Relaxed structures from a DFT study of SiCl2 adsorbed on Ni/Si-terminated NiSi(111) precovered with 13.0 Si per nm²

They can include metastable forms and reference structures, such as a clean host or a free molecule. Learned potentials proposed many of the starting structures, and made any amorphous part.

A slab (Cl2Ni42Si64), relaxed in rev-vdW-DF2 with the first 51 atoms held:
108
Lattice="12.2077 0 0 -3.6401 9.4845 0 0 0 27.5" pbc="T T F"
Si 10.925 0.632 6
Si 5.643 3.794 6
Si 0.36 6.955 6
Ni 10.224 2.833 6.214
Ni 4.942 5.995 6.214
Ni -0.341 9.156 6.214
Si 5.426 0.475 6.349
Si 0.144 3.637 6.349
Si 7.069 6.798 6.349
Si 1.746 1.488 6.425
Si 8.671 4.65 6.425
Si 3.389 7.811 6.425
Ni 3.874 2.291 6.56
Ni -1.409 5.453 6.56
Ni 5.516 8.614 6.56
Si 8.455 1.331 6.774
Si 3.172 4.492 6.774
Si -2.11 7.654 6.774
Ni 6.365 2.25 7.511
Ni 1.083 5.412 7.511
Ni 8.008 8.573 7.511
Ni -0.119 1.743 7.78
Ni 6.806 4.905 7.78
Ni 1.523 8.066 7.78
Si 9.998 2.662 8.517
Si 4.716 5.824 8.517
Si -0.567 8.985 8.517
Ni 2.372 1.702 8.731
Ni 9.297 4.863 8.731
Ni 4.015 8.025 8.731
Si 6.102 0.357 8.942
Si 4.499 2.505 8.866
Si 0.82 3.518 8.942
Si -0.783 5.667 8.866
Si 7.745 6.68 8.942
Si 6.142 8.828 8.866
Ni 8.229 1.16 9.077
Ni 2.947 4.321 9.077
Ni -2.336 7.483 9.077
Si 0.603 0.2 9.291
Si 7.528 3.361 9.291
Si 2.246 6.522 9.291
Ni 10.721 1.119 10.028
Ni 5.438 4.28 10.028
Ni 0.156 7.441 10.028
Ni 4.236 0.612 10.296
Ni -1.046 3.773 10.296
Ni 5.879 6.934 10.296
Si 2.147 1.531 11.033
Si 9.072 4.692 11.033
Si 3.789 7.854 11.033
Ni 8.346 6.893 11.233
Ni 6.679 0.569 11.297
Ni 1.412 3.741 11.256
Si 8.831 1.345 11.352
Si 3.56 4.498 11.356
Si -1.727 7.676 11.355
Si 5.18 2.387 11.491
Si -0.119 5.548 11.475
Si 6.838 8.707 11.501
Ni 2.006 6.318 11.615
Ni 0.378 0.018 11.654
Ni 7.301 3.176 11.667
Si 6.622 5.389 11.742
Si -0.297 2.23 11.758
Si 1.324 8.543 11.815
Ni 9.789 3.124 12.518
Ni 4.499 6.274 12.527
Ni -0.797 9.427 12.54
Ni 3.297 2.609 12.79
Ni -1.984 5.783 12.778
Ni 4.95 8.922 12.784
Si 1.276 3.431 13.643
Si 8.178 6.603 13.599
Si 6.575 0.206 13.705
Si 9.526 1.171 13.854
Si 4.241 4.328 13.885
Ni 0.458 5.661 13.931
Si 2.668 6.52 13.894
Si -1.116 7.508 13.941
Ni -0.53 1.942 13.988
Ni 5.789 2.464 13.954
Ni 6.405 5.022 13.958
Si 1.139 0.254 14.08
Si 8.081 3.354 14.051
Ni 1.092 8.218 14.098
Ni 7.458 8.797 14.078
Si 3.899 1.006 14.321
Si -1.403 4.179 14.313
Si 5.587 7.32 14.296
Si 7.688 5.373 15.819
Si 0.627 2.364 15.941
Si 1.173 4.707 15.927
Si 10.926 0.832 16.008
Si 6.438 1.467 15.954
Si 8.771 1.887 16.049
Si 5.697 3.877 16.049
Si 2.355 8.592 16.008
Si 3.537 5.04 16.074
Si 0.354 7.055 16.125
Si 2.448 0.892 16.218
Si 7.905 7.816 16.175
Si -1.875 8.113 16.167
Si 4.319 7.259 16.33
Si 9.577 4.084 16.382
Si 6.147 7.67 17.834
Cl 6.491 6.048 19.108
Cl 5.799 9.289 19.116

A slab (Cl2Ni42Si64), relaxed in rev-vdW-DF2 with the first 51 atoms held:
108
Lattice="12.2077 0 0 -3.6401 9.4845 0 0 0 27.5" pbc="T T F"
Si 10.925 0.632 6
Si 5.643 3.794 6
Si 0.36 6.955 6
Ni 10.224 2.833 6.214
Ni 4.942 5.995 6.214
Ni -0.341 9.156 6.214
Si 5.426 0.475 6.349
Si 0.144 3.637 6.349
Si 7.069 6.798 6.349
Si 1.746 1.488 6.425
Si 8.671 4.65 6.425
Si 3.389 7.811 6.425
Ni 3.874 2.291 6.56
Ni -1.409 5.453 6.56
Ni 5.516 8.614 6.56
Si 8.455 1.331 6.774
Si 3.172 4.492 6.774
Si -2.11 7.654 6.774
Ni 6.365 2.25 7.511
Ni 1.083 5.412 7.511
Ni 8.008 8.573 7.511
Ni -0.119 1.743 7.78
Ni 6.806 4.905 7.78
Ni 1.523 8.066 7.78
Si 9.998 2.662 8.517
Si 4.716 5.824 8.517
Si -0.567 8.985 8.517
Ni 2.372 1.702 8.731
Ni 9.297 4.863 8.731
Ni 4.015 8.025 8.731
Si 6.102 0.357 8.942
Si 4.499 2.505 8.866
Si 0.82 3.518 8.942
Si -0.783 5.667 8.866
Si 7.745 6.68 8.942
Si 6.142 8.828 8.866
Ni 8.229 1.16 9.077
Ni 2.947 4.321 9.077
Ni -2.336 7.483 9.077
Si 0.603 0.2 9.291
Si 7.528 3.361 9.291
Si 2.246 6.522 9.291
Ni 10.721 1.119 10.028
Ni 5.438 4.28 10.028
Ni 0.156 7.441 10.028
Ni 4.236 0.612 10.296
Ni -1.046 3.773 10.296
Ni 5.879 6.934 10.296
Si 2.147 1.531 11.033
Si 9.072 4.692 11.033
Si 3.789 7.854 11.033
Ni 6.697 0.576 11.269
Ni 1.409 3.731 11.281
Ni 8.331 6.899 11.268
Si -1.726 7.668 11.35
Si 8.834 1.353 11.353
Si 3.561 4.498 11.352
Si 5.193 2.384 11.483
Si -0.096 5.547 11.482
Si 6.804 8.709 11.473
Ni 7.307 3.18 11.648
Ni 2.027 6.325 11.637
Ni -3.276 9.476 11.616
Si -0.304 2.22 11.793
Si 6.613 5.391 11.776
Si 1.328 8.547 11.812
Ni 9.789 3.115 12.518
Ni 4.494 6.276 12.52
Ni -0.778 9.446 12.531
Ni 3.307 2.611 12.777
Ni -1.984 5.766 12.779
Ni 4.935 8.939 12.783
Si 6.549 0.23 13.634
Si 1.302 3.356 13.685
Si 8.196 6.56 13.66
Si -1.041 7.494 13.85
Si 1.026 0.172 13.887
Si 9.492 1.202 13.883
Ni 5.79 2.538 13.907
Si 4.18 4.367 13.9
Ni 0.518 5.643 13.938
Ni 7.365 8.807 13.923
Si 8.066 3.462 14.039
Ni 6.348 5.101 14.015
Si 2.736 6.659 13.994
Ni -0.518 1.877 14.062
Ni 1.085 8.299 14.108
Si 3.89 1.047 14.337
Si -1.359 4.168 14.304
Si 5.484 7.356 14.344
Si 6.5 1.464 15.827
Si 1.183 4.575 15.91
Si 8.003 7.79 15.923
Si 0.645 2.258 16.024
Si 5.679 3.809 16.048
Si 7.529 5.435 15.95
Si 0.252 6.901 16.012
Si -1.869 8.158 15.993
Si 10.928 0.689 16.078
Si 8.814 1.832 16.103
Si 3.517 4.902 16.148
Si 3.863 7.227 16.123
Si 9.448 4.093 16.236
Si 2.585 0.89 16.349
Si 1.941 8.713 16.321
Si 4.165 0.223 17.991
Cl 5.121 1.714 19.099
Cl -0.364 8.463 19.412

A slab (Cl2Ni42Si64), relaxed in rev-vdW-DF2 with the first 51 atoms held:
108
Lattice="12.2077 0 0 -3.6401 9.4845 0 0 0 27.5" pbc="T T F"
Si 10.925 0.632 6
Si 5.643 3.794 6
Si 0.36 6.955 6
Ni 10.224 2.833 6.214
Ni 4.942 5.995 6.214
Ni -0.341 9.156 6.214
Si 5.426 0.475 6.349
Si 0.144 3.637 6.349
Si 7.069 6.798 6.349
Si 1.746 1.488 6.425
Si 8.671 4.65 6.425
Si 3.389 7.811 6.425
Ni 3.874 2.291 6.56
Ni -1.409 5.453 6.56
Ni 5.516 8.614 6.56
Si 8.455 1.331 6.774
Si 3.172 4.492 6.774
Si -2.11 7.654 6.774
Ni 6.365 2.25 7.511
Ni 1.083 5.412 7.511
Ni 8.008 8.573 7.511
Ni -0.119 1.743 7.78
Ni 6.806 4.905 7.78
Ni 1.523 8.066 7.78
Si 9.998 2.662 8.517
Si 4.716 5.824 8.517
Si -0.567 8.985 8.517
Ni 2.372 1.702 8.731
Ni 9.297 4.863 8.731
Ni 4.015 8.025 8.731
Si 6.102 0.357 8.942
Si 4.499 2.505 8.866
Si 0.82 3.518 8.942
Si -0.783 5.667 8.866
Si 7.745 6.68 8.942
Si 6.142 8.828 8.866
Ni 8.229 1.16 9.077
Ni 2.947 4.321 9.077
Ni -2.336 7.483 9.077
Si 0.603 0.2 9.291
Si 7.528 3.361 9.291
Si 2.246 6.522 9.291
Ni 10.721 1.119 10.028
Ni 5.438 4.28 10.028
Ni 0.156 7.441 10.028
Ni 4.236 0.612 10.296
Ni -1.046 3.773 10.296
Ni 5.879 6.934 10.296
Si 2.147 1.531 11.033
Si 9.072 4.692 11.033
Si 3.789 7.854 11.033
Ni 6.689 0.576 11.296
Ni 1.41 3.736 11.275
Ni 8.329 6.892 11.269
Si 8.833 1.34 11.356
Si 3.559 4.501 11.356
Si -1.728 7.676 11.352
Si 5.184 2.393 11.488
Si -0.1 5.552 11.48
Si 6.802 8.702 11.484
Ni 2.019 6.339 11.645
Ni -3.278 9.482 11.63
Ni 7.305 3.176 11.659
Si -0.306 2.223 11.767
Si 6.602 5.384 11.769
Si 1.327 8.553 11.782
Ni 9.794 3.111 12.517
Ni 4.483 6.26 12.522
Ni -0.792 9.453 12.539
Ni 3.306 2.619 12.777
Ni -1.976 5.778 12.783
Ni 4.928 8.907 12.807
Si 1.279 3.388 13.648
Si 6.561 0.197 13.697
Si 8.209 6.567 13.658
Si 1.03 0.196 13.921
Si 9.477 1.179 13.87
Ni 5.802 2.479 13.913
Ni 0.488 5.667 13.935
Si -1.074 7.519 13.887
Ni 7.375 8.796 13.93
Ni -0.552 1.883 14.01
Si 8.084 3.41 14.04
Si 4.145 4.319 14.017
Ni 6.369 5.053 13.995
Si 2.708 6.505 14.005
Ni 1.071 8.257 14.022
Si 3.892 1.049 14.335
Si -1.385 4.172 14.315
Si 5.541 7.287 14.328
Si 6.435 1.475 15.915
Si 0.579 2.328 15.947
Si 1.171 4.65 15.873
Si 7.648 5.449 15.885
Si 8.039 7.824 15.938
Si 5.756 3.874 15.989
Si 2.212 8.62 15.993
Si 10.896 0.716 16.052
Si 8.768 1.859 16.08
Si 0.3 7.048 16.056
Si 3.94 7.01 16.101
Si -1.826 8.296 16.075
Si 2.568 1.088 16.349
Si 9.531 4.085 16.328
Si 3.503 4.646 16.509
Si 3.268 2.714 17.992
Cl 4.938 2.283 19.171
Cl 1.676 2.939 19.332
